Relaxed crystal structures

Ag3Sn5Bi2 (P4/mmm), relaxed in r2SCAN+rVV10:
{"group": "P4/mmm", "cell": {"a": 3.14, "c": 25.821}, "sites": [["Ag", "1a", 0, 0, 0], ["Ag", "2h", 0.5, 0.5, 0.0682], ["Sn", "1b", 0, 0, 0.5], ["Sn", "2g", 0, 0, 0.1479], ["Sn", "2h", 0.5, 0.5, 0.2634], ["Bi", "2h", 0.5, 0.5, 0.384]]}

Ag3Sn5Bi2 (I-43m), relaxed in r2SCAN+rVV10:
{"group": "I-43m", "cell": {"a": 10.109}, "sites": [["Ag", "12e", 0.3473, 0, 0], ["Sn", "12d", 0.25, 0.5, 0], ["Sn", "8c", 0.1587, 0.1587, 0.1587], ["Bi", "8c", 0.8292, 0.8292, 0.8292]]}

Ag3Sn7 (Im-3m), relaxed in r2SCAN+rVV10:
{"group": "Im-3m", "cell": {"a": 9.957}, "sites": [["Ag", "12e", 0.3391, 0, 0], ["Sn", "12d", 0.25, 0, 0.5], ["Sn", "16f", 0.1655, 0.1655, 0.1655]]}

Ag3Sn5Bi2 (P-3m1), relaxed in r2SCAN+rVV10:
{"group": "P-3m1", "cell": {"a": 4.345, "c": 15.818}, "sites": [["Ag", "1a", 0, 0, 0], ["Ag", "2c", 0, 0, 0.1771], ["Sn", "2d", "1/3", "2/3", 0.0877], ["Sn", "2d", "1/3", "2/3", 0.7393], ["Bi", "2d", "1/3", "2/3", 0.3839], ["Sn", "1b", 0, 0, 0.5]]}

Ag3Sn5Bi2 (P-3m1), relaxed in r2SCAN+rVV10:
{"group": "P-3m1", "cell": {"a": 4.591, "c": 129.766}, "sites": [["Ag", "2d", "1/3", "2/3", 0.0037], ["Ag", "2c", 0, 0, 0.0109], ["Ag", "2d", "2/3", "1/3", 0.0179], ["Ag", "2d", "1/3", "2/3", 0.0253], ["Ag", "2c", 0, 0, 0.0327], ["Ag", "2d", "2/3", "1/3", 0.0396], ["Ag", "2d", "1/3", "2/3", 0.0467], ["Ag", "2c", 0, 0, 0.0546], ["Ag", "2d", "2/3", "1/3", 0.0613], ["Ag", "2d", "1/3", "2/3", 0.068], ["Ag", "2c", 0, 0, 0.0768], ["Ag", "2d", "2/3", "1/3", 0.0835], ["Sn", "2d", "1/3", "2/3", 0.0897], ["Sn", "2d", "1/3", "2/3", 0.1114], ["Sn", "2c", 0, 0, 0.1188], ["Sn", "2c", 0, 0, 0.1406], ["Sn", "2d", "2/3", "1/3", 0.148], ["Sn", "2d", "2/3", "1/3", 0.1698], ["Sn", "2d", "1/3", "2/3", 0.1771], ["Sn", "2d", "1/3", "2/3", 0.1989], ["Sn", "2c", 0, 0, 0.2063], ["Sn", "2c", 0, 0, 0.2281], ["Sn", "2d", "2/3", "1/3", 0.2355], ["Sn", "2d", "2/3", "1/3", 0.2573], ["Sn", "2d", "1/3", "2/3", 0.2646], ["Sn", "2d", "1/3", "2/3", 0.2864], ["Sn", "2c", 0, 0, 0.2938], ["Sn", "2c", 0, 0, 0.3156], ["Sn", "2d", "2/3", "1/3", 0.323], ["Sn", "2d", "2/3", "1/3", 0.3448], ["Sn", "2d", "1/3", "2/3", 0.3521], ["Sn", "2d", "1/3", "2/3", 0.3739], ["Bi", "2c", 0, 0, 0.384], ["Bi", "2d", "2/3", "1/3", 0.4029], ["Bi", "2d", "1/3", "2/3", 0.4151], ["Bi", "2c", 0, 0, 0.4333], ["Bi", "2d", "2/3", "1/3", 0.4455], ["Bi", "2d", "1/3", "2/3", 0.4636], ["Bi", "2c", 0, 0, 0.4758], ["Bi", "2d", "2/3", "1/3", 0.4939]]}

Ag3Sn5Bi2 (P3m1), relaxed in r2SCAN+rVV10:
{"group": "P3m1", "cell": {"a": 4.588, "c": 129.484}, "sites": [["Ag", "1b", "1/3", "2/3", 0.0036], ["Ag", "1a", 0, 0, 0.0107], ["Ag", "1c", "2/3", "1/3", 0.0178], ["Ag", "1b", "1/3", "2/3", 0.0253], ["Ag", "1a", 0, 0, 0.0323], ["Ag", "1c", "2/3", "1/3", 0.0395], ["Ag", "1b", "1/3", "2/3", 0.0473], ["Ag", "1a", 0, 0, 0.0539], ["Ag", "1c", "2/3", "1/3", 0.061], ["Ag", "1b", "1/3", "2/3", 0.0695], ["Ag", "1a", 0, 0, 0.0754], ["Ag", "1c", "2/3", "1/3", 0.0824], ["Sn", "1b", "1/3", "2/3", 0.0928], ["Sn", "1a", 0, 0, 0.1024], ["Sn", "1a", 0, 0, 0.1245], ["Sn", "1c", "2/3", "1/3", 0.132], ["Sn", "1c", "2/3", "1/3", 0.1539], ["Sn", "1b", "1/3", "2/3", 0.1613], ["Sn", "1b", "1/3", "2/3", 0.1832], ["Sn", "1a", 0, 0, 0.1906], ["Sn", "1a", 0, 0, 0.2124], ["Sn", "1c", "2/3", "1/3", 0.2199], ["Sn", "1c", "2/3", "1/3", 0.2417], ["Sn", "1b", "1/3", "2/3", 0.2491], ["Sn", "1b", "1/3", "2/3", 0.2709], ["Sn", "1a", 0, 0, 0.2783], ["Sn", "1a", 0, 0, 0.3002], ["Sn", "1c", "2/3", "1/3", 0.3076], ["Sn", "1c", "2/3", "1/3", 0.3294], ["Sn", "1b", "1/3", "2/3", 0.3368], ["Sn", "1b", "1/3", "2/3", 0.3586], ["Sn", "1a", 0, 0, 0.366], ["Sn", "1a", 0, 0, 0.3879], ["Bi", "1b", "1/3", "2/3", 0.3981], ["Bi", "1c", "2/3", "1/3", 0.4171], ["Bi", "1a", 0, 0, 0.4293], ["Bi", "1b", "1/3", "2/3", 0.4476], ["Bi", "1c", "2/3", "1/3", 0.4598], ["Bi", "1a", 0, 0, 0.478], ["Bi", "1b", "1/3", "2/3", 0.4902], ["Bi", "1c", "2/3", "1/3", 0.5084], ["Bi", "1a", 0, 0, 0.5206], ["Bi", "1b", "1/3", "2/3", 0.5388], ["Bi", "1c", "2/3", "1/3", 0.551], ["Bi", "1a", 0, 0, 0.5692], ["Bi", "1b", "1/3", "2/3", 0.5814], ["Bi", "1c", "2/3", "1/3", 0.5997], ["Bi", "1a", 0, 0, 0.6119], ["Bi", "1b", "1/3", "2/3", 0.6309], ["Sn", "1c", "2/3", "1/3", 0.6411], ["Sn", "1c", "2/3", "1/3", 0.663], ["Sn", "1b", "1/3", "2/3", 0.6704], ["Sn", "1b", "1/3", "2/3", 0.6922], ["Sn", "1a", 0, 0, 0.6996], ["Sn", "1a", 0, 0, 0.7214], ["Sn", "1c", "2/3", "1/3", 0.7288], ["Sn", "1c", "2/3", "1/3", 0.7506], ["Sn", "1b", "1/3", "2/3", 0.7581], ["Sn", "1b", "1/3", "2/3", 0.7799], ["Sn", "1a", 0, 0, 0.7873], ["Sn", "1a", 0, 0, 0.8091], ["Sn", "1c", "2/3", "1/3", 0.8166], ["Sn", "1c", "2/3", "1/3", 0.8384], ["Sn", "1b", "1/3", "2/3", 0.8458], ["Sn", "1b", "1/3", "2/3", 0.8677], ["Sn", "1a", 0, 0, 0.8752], ["Sn", "1a", 0, 0, 0.8974], ["Sn", "1c", "2/3", "1/3", 0.907], ["Ag", "1b", "1/3", "2/3", 0.9173], ["Ag", "1a", 0, 0, 0.9244], ["Ag", "1c", "2/3", "1/3", 0.9303], ["Ag", "1b", "1/3", "2/3", 0.9388], ["Ag", "1a", 0, 0, 0.9458], ["Ag", "1c", "2/3", "1/3", 0.9525], ["Ag", "1b", "1/3", "2/3", 0.9603], ["Ag", "1a", 0, 0, 0.9674], ["Ag", "1c", "2/3", "1/3", 0.9744], ["Ag", "1b", "1/3", "2/3", 0.9819], ["Ag", "1a", 0, 0, 0.9891], ["Ag", "1c", "2/3", "1/3", 0.9961]]}

Ag3Sn5Bi2 (Pm), relaxed in r2SCAN+rVV10:
{"group": "Pm", "cell": {"a": 4.688, "b": 4.62, "c": 109.35, "beta": 91.31}, "sites": [["Ag", "1b", 0.87, 0.5, 0], ["Ag", "1a", -0.2071, 0, 0.0151], ["Ag", "1b", 0.3917, 0.5, 0.0151], ["Ag", "1a", 0.2973, 0, 0.0294], ["Ag", "1b", 0.9038, 0.5, 0.0292], ["Ag", "1a", -0.1971, 0, 0.0435], ["Ag", "1b", 0.4146, 0.5, 0.0435], ["Ag", "1a", 0.3093, 0, 0.0576], ["Ag", "1b", 0.9242, 0.5, 0.0576], ["Ag", "1a", -0.1837, 0, 0.0718], ["Ag", "1b", 0.433, 0.5, 0.0718], ["Ag", "1a", 0.3244, 0, 0.086], ["Ag", "1b", 0.9404, 0.5, 0.0859], ["Ag", "1a", -0.1674, 0, 0.1002], ["Ag", "1b", 0.4471, 0.5, 0.1001], ["Ag", "1a", 0.3415, 0, 0.1143], ["Ag", "1b", 0.9537, 0.5, 0.1143], ["Ag", "1a", -0.1509, 0, 0.1285], ["Ag", "1b", 0.4614, 0.5, 0.1285], ["Ag", "1a", 0.3566, 0, 0.1426], ["Ag", "1b", 0.9703, 0.5, 0.1427], ["Ag", "1a", -0.1366, 0, 0.1565], ["Ag", "1b", 0.4816, 0.5, 0.1573], ["Ag", "1b", 0.9956, 0.5, 0.1713], ["Sn", "1a", 0.3873, 0, 0.1732], ["Sn", "1a", -0.1195, 0, 0.1897], ["Sn", "1b", -0.0881, 0.5, 0.2053], ["Sn", "1b", 0.4191, 0.5, 0.2201], ["Sn", "1a", 0.423, 0, 0.2351], ["Sn", "1a", -0.0692, 0, 0.2498], ["Sn", "1b", -0.0596, 0.5, 0.2648], ["Sn", "1b", 0.4482, 0.5, 0.2795], ["Sn", "1a", 0.4563, 0, 0.2945], ["Sn", "1a", -0.0359, 0, 0.3091], ["Sn", "1b", -0.0277, 0.5, 0.3241], ["Sn", "1b", 0.4801, 0.5, 0.3388], ["Sn", "1a", 0.4882, 0, 0.3538], ["Sn", "1a", -0.004, 0, 0.3685], ["Sn", "1b", 0.004, 0.5, 0.3834], ["Sn", "1b", 0.5118, 0.5, 0.3981], ["Sn", "1a", 0.5198, 0, 0.4131], ["Sn", "1a", 0.0276, 0, 0.4277], ["Sn", "1b", 0.0356, 0.5, 0.4427], ["Sn", "1b", 0.5434, 0.5, 0.4574], ["Sn", "1a", 0.5513, 0, 0.4724], ["Sn", "1a", 0.0591, 0, 0.487], ["Sn", "1b", 0.067, 0.5, 0.502], ["Sn", "1b", 0.5748, 0.5, 0.5167], ["Sn", "1a", 0.5827, 0, 0.5317], ["Sn", "1a", 0.0905, 0, 0.5463], ["Sn", "1b", 0.0983, 0.5, 0.5613], ["Sn", "1b", 0.6061, 0.5, 0.576], ["Sn", "1a", 0.6139, 0, 0.591], ["Sn", "1a", 0.1217, 0, 0.6056], ["Sn", "1b", 0.1295, 0.5, 0.6206], ["Sn", "1b", 0.6373, 0.5, 0.6353], ["Sn", "1a", 0.6445, 0, 0.6503], ["Sn", "1a", 0.1523, 0, 0.6649], ["Sn", "1b", 0.162, 0.5, 0.6799], ["Sn", "1b", 0.6698, 0.5, 0.6946], ["Sn", "1a", 0.666, 0, 0.7095], ["Sn", "1a", 0.1734, 0, 0.7242], ["Sn", "1b", 0.2374, 0.5, 0.7391], ["Sn", "1b", 0.7468, 0.5, 0.7542], ["Bi", "1a", 0.5014, 0, 0.767], ["Bi", "1a", 0.7806, 0, 0.7924], ["Bi", "1b", 1.2115, 0.5, 0.7925], ["Bi", "1b", 1.2138, 0.5, 0.8206], ["Bi", "1a", 0.6478, 0, 0.8232], ["Bi", "1a", 0.6674, 0, 0.8513], ["Bi", "1b", 1.1018, 0.5, 0.8531], ["Bi", "1b", 1.1195, 0.5, 0.8812], ["Bi", "1a", 0.5538, 0, 0.8828], ["Bi", "1a", 0.5794, 0, 0.9109], ["Bi", "1b", 1.0128, 0.5, 0.9134], ["Bi", "1b", 1.0319, 0.5, 0.9417], ["Bi", "1a", 0.4657, 0, 0.9418], ["Bi", "1a", 0.5206, 0, 0.9698], ["Bi", "1b", 0.9456, 0.5, 0.9737], ["Bi", "1a", 0.2917, 0, 0.9988]]}

Ag3Sn5Bi2 (P3m1), relaxed in r2SCAN+rVV10:
{"group": "P3m1", "cell": {"a": 4.62, "c": 125.819}, "sites": [["Ag", "1b", "1/3", "2/3", 0], ["Ag", "1a", 0, 0, 0.0067], ["Ag", "1c", "2/3", "1/3", 0.0149], ["Ag", "1b", "1/3", "2/3", 0.0222], ["Ag", "1a", 0, 0, 0.0295], ["Sn", "1c", "2/3", "1/3", 0.0378], ["Ag", "1b", "1/3", "2/3", 0.0455], ["Ag", "1a", 0, 0, 0.053], ["Ag", "1c", "2/3", "1/3", 0.0608], ["Ag", "1b", "1/3", "2/3", 0.0678], ["Ag", "1a", 0, 0, 0.0755], ["Sn", "1c", "2/3", "1/3", 0.0838], ["Ag", "1b", "1/3", "2/3", 0.0913], ["Ag", "1a", 0, 0, 0.0988], ["Ag", "1c", "2/3", "1/3", 0.1067], ["Ag", "1b", "1/3", "2/3", 0.1142], ["Sn", "1a", 0, 0, 0.1216], ["Ag", "1c", "2/3", "1/3", 0.13], ["Ag", "1b", "1/3", "2/3", 0.1378], ["Ag", "1a", 0, 0, 0.1445], ["Ag", "1c", "2/3", "1/3", 0.1525], ["Ag", "1b", "1/3", "2/3", 0.1601], ["Sn", "1a", 0, 0, 0.1673], ["Ag", "1c", "2/3", "1/3", 0.1763], ["Ag", "1b", "1/3", "2/3", 0.1836], ["Ag", "1a", 0, 0, 0.1899], ["Ag", "1c", "2/3", "1/3", 0.1992], ["Ag", "1b", "1/3", "2/3", 0.2062], ["Sn", "1a", 0, 0, 0.2122], ["Sn", "1a", 0, 0, 0.2346], ["Sn", "1c", "2/3", "1/3", 0.2421], ["Sn", "1c", "2/3", "1/3", 0.2646], ["Sn", "1b", "1/3", "2/3", 0.2721], ["Sn", "1b", "1/3", "2/3", 0.2946], ["Sn", "1a", 0, 0, 0.3021], ["Sn", "1a", 0, 0, 0.3245], ["Sn", "1c", "2/3", "1/3", 0.332], ["Sn", "1c", "2/3", "1/3", 0.3545], ["Sn", "1b", "1/3", "2/3", 0.362], ["Sn", "1b", "1/3", "2/3", 0.3845], ["Sn", "1a", 0, 0, 0.392], ["Sn", "1a", 0, 0, 0.4144], ["Sn", "1c", "2/3", "1/3", 0.4219], ["Sn", "1c", "2/3", "1/3", 0.4444], ["Sn", "1b", "1/3", "2/3", 0.4519], ["Sn", "1b", "1/3", "2/3", 0.4744], ["Sn", "1a", 0, 0, 0.4819], ["Sn", "1a", 0, 0, 0.5043], ["Sn", "1c", "2/3", "1/3", 0.5118], ["Sn", "1c", "2/3", "1/3", 0.5343], ["Sn", "1b", "1/3", "2/3", 0.5418], ["Sn", "1b", "1/3", "2/3", 0.5643], ["Sn", "1a", 0, 0, 0.5718], ["Sn", "1a", 0, 0, 0.5943], ["Sn", "1c", "2/3", "1/3", 0.6017], ["Sn", "1c", "2/3", "1/3", 0.6242], ["Sn", "1b", "1/3", "2/3", 0.6317], ["Sn", "1b", "1/3", "2/3", 0.6542], ["Sn", "1a", 0, 0, 0.6617], ["Sn", "1a", 0, 0, 0.6842], ["Sn", "1c", "2/3", "1/3", 0.6916], ["Sn", "1c", "2/3", "1/3", 0.7141], ["Sn", "1b", "1/3", "2/3", 0.7216], ["Sn", "1b", "1/3", "2/3", 0.7441], ["Bi", "1c", "2/3", "1/3", 0.7545], ["Bi", "1a", 0, 0, 0.7738], ["Bi", "1b", "1/3", "2/3", 0.7863], ["Bi", "1c", "2/3", "1/3", 0.8049], ["Bi", "1a", 0, 0, 0.8174], ["Bi", "1b", "1/3", "2/3", 0.836], ["Bi", "1c", "2/3", "1/3", 0.8485], ["Bi", "1a", 0, 0, 0.867], ["Bi", "1b", "1/3", "2/3", 0.8795], ["Bi", "1c", "2/3", "1/3", 0.8979], ["Bi", "1a", 0, 0, 0.9104], ["Bi", "1b", "1/3", "2/3", 0.9288], ["Bi", "1c", "2/3", "1/3", 0.9414], ["Bi", "1a", 0, 0, 0.9597], ["Bi", "1b", "1/3", "2/3", 0.9724], ["Bi", "1c", "2/3", "1/3", 0.9914]]}

Ag3Sn5Bi2 (Cmmm), relaxed in r2SCAN+rVV10:
{"group": "Cmmm", "cell": {"a": 8.802, "b": 52.539, "c": 4.391}, "sites": [["Ag", "2a", 0, 0, 0], ["Ag", "2b", 0.5, 0, 0], ["Ag", "4i", 0, 0.0709, 0], ["Ag", "4j", 0, 0.0357, 0.5], ["Ag", "4j", 0, 0.4616, 0.5], ["Ag", "8p", 0.2474, 0.4628, 0], ["Sn", "4f", 0.25, 0.25, 0.5], ["Sn", "4h", 0.2555, 0, 0.5], ["Sn", "4i", 0, 0.3693, 0], ["Sn", "4i", 0, 0.4256, 0], ["Sn", "8q", 0.2279, 0.0764, 0.5], ["Sn", "8q", 0.2406, 0.3663, 0.5], ["Sn", "8q", 0.2491, 0.192, 0.5], ["Bi", "4i", 0, 0.1266, 0], ["Bi", "4i", 0, 0.1882, 0], ["Bi", "4i", 0, 0.2494, 0], ["Bi", "4i", 0, 0.3097, 0]]}
